MgAu2GeSe4 (I-42m)

MgAu2GeSe4 was derived from MgCu2GeSe4 (I-42m; itself a constructed crystal) by replacing Cu by Au.

How was it computed?
Structure relaxed by r2SCAN in the program VASP. Also run on that structure: the hybrid HSE06 (VASP). Relaxed separately: PBEsol (Quantum ESPRESSO) and the machine-learned potential PET-MAD-S 1.6.

Computing times, on virtual CPUs of a shared Intel Xeon server
Method | k-points | One run
r2SCAN (VASP) | 6×6×6 | not given
r2SCAN (GPAW) | 6×6×6 | 3.3 min on 8 CPUs
PBEsol (Quantum ESPRESSO) | 6×6×6 | not given
rSCAN (GPAW) | 6×6×6 | 4.2 min on 4 CPUs
PBEsol0 (VASP) | 4×4×4 | not given
HSE06 (VASP) | 4×4×4 | not given
PET-MAD-S 1.6 | n/a | under 1 s on 1 CPU
One run is the wall time to compute the 8-atom cell from scratch, at fixed geometry with those k-points, plus any analysis of its bands, orbitals and charges, which differs between methods.

A machine-learned potential finds that this structure, once disturbed, distorts and gains at least 74 meV per atom.

Where are the atoms?
The crystal is tetragonal (I-42m). Its primitive cell in POSCAR format:
MgAu2GeSe4
1.0
-2.938 2.938 5.9083
2.938 -2.938 5.9083
2.938 2.938 -5.9083
Mg Au Ge Se
1 2 1 4
Direct
0 0 0
0.25 0.75 0.5
0.75 0.25 0.5
0.5 0.5 0
0.1461 0.6156 0
0.3844 0.3844 0.5306
0.6156 0.1461 0
0.8539 0.8539 0.4694

Mg has 4 Se at 2.62 Å; Ge has 4 Se at 2.41 Å; Au has 4 Se at 2.59 Å.

What is known of its stability?
At 0 K, N12 in the program VASP finds a vibration that is very soft or unstable.

What does the calculation predict?
Band gap (eV): r2SCAN gives 0.00, HSE06 gives 0.16, PBEsol gives 0.00
Formation energy (eV/atom): r2SCAN gives −0.387, PBEsol gives −0.295, PET-MAD-S 1.6 gives −0.378
Volume per atom (Å³): r2SCAN gives 25.50, PBEsol gives 25.12, PET-MAD-S 1.6 gives 25.30
Highest TO phonon at Γ (cm⁻¹): PET-MAD-S 1.6 gives 276

It has no band gap in r2SCAN. The hybrid PBEsol0 in the program VASP disagrees on the band gap, giving 0.64 eV.